MgAg2SnTe3Se (Amm2)

MgAg2SnTe3Se was built from MgAg2SnTe4 (I-42m; itself a constructed crystal) by replacing 25% of the Te by Se in an ordered pattern, then rearranging the Se and Te atoms into a pattern of space group Cm.

Method
VASP relaxed the cell in r2SCAN, with PBE PAW potentials (Mg, Se, Ag, Sn_d, Te), a 450 eV cutoff, Gaussian smearing of 0.02 eV. That geometry also served for the hybrid HSE06 (VASP).

Computing times, on virtual CPUs of a shared Intel Xeon server
Method | k-points | One run
r2SCAN (VASP) | 4×4×3 | not given
r2SCAN (GPAW) | 4×4×3 | 13 min on 8 CPUs
r2SCAN+rVV10 (VASP) | 4×4×3 | not given
LMBJ (VASP) | 4×4×3 | not given
PBE0 (VASP) | 2×2×2 | not given
HSE06 (VASP) | 2×2×2 | not given
One run is the wall time to compute the 16-atom cell from scratch, at fixed geometry with those k-points, plus any analysis of its bands, orbitals and charges, which differs between methods.

Spin-orbit coupling is left out of the properties listed below, though the crystal holds Te.

Structure
The crystal is orthorhombic (Amm2). Its primitive cell in fractional coordinates:
a, b, c = 7.837, 7.837, 8.864 Å; α, β, γ = 90°, 90°, 110.12°
Mg 0.0041 0.9959 0
Mg 0.5114 0.4886 0.5
Ag 0.5095 0.0208 0.7485
Ag 0.9792 0.4905 0.2515
Ag 0.5095 0.0208 0.2515
Ag 0.9792 0.4905 0.7485
Sn 0.5023 0.4977 0
Sn 0.0014 0.9986 0.5
Se 0.6191 0.3809 0.7579
Se 0.6191 0.3809 0.2421
Te 0.1329 0.8671 0.2523
Te 0.6247 0.876 0
Te 0.1255 0.3748 0.5
Te 0.1329 0.8671 0.7477
Te 0.124 0.3753 0
Te 0.6252 0.8745 0.5

Properties
Property | Method and value
Band gap (eV) | r2SCAN gives 0.09, HSE06 gives 0.56
Formation energy (eV/atom) | r2SCAN gives −0.418
Volume per atom (Å³) | r2SCAN gives 31.95

The r2SCAN gap is so narrow that the bands may be crossed or inverted. PBE0 typically makes a semiconductor's gap 0.5 eV too wide. The hybrid PBE0 in the program VASP disagrees on the band gap, giving 1.20 eV. PBEsol in the program VASP disagrees on the formation energy, giving −0.291 eV/atom.

Stability
At 0 K, the machine-learned potential PET-OMat-S finds no imaginary vibration at the zone centre. In r2SCAN another ordering, of space group Cm, lies 7 meV/atom lower.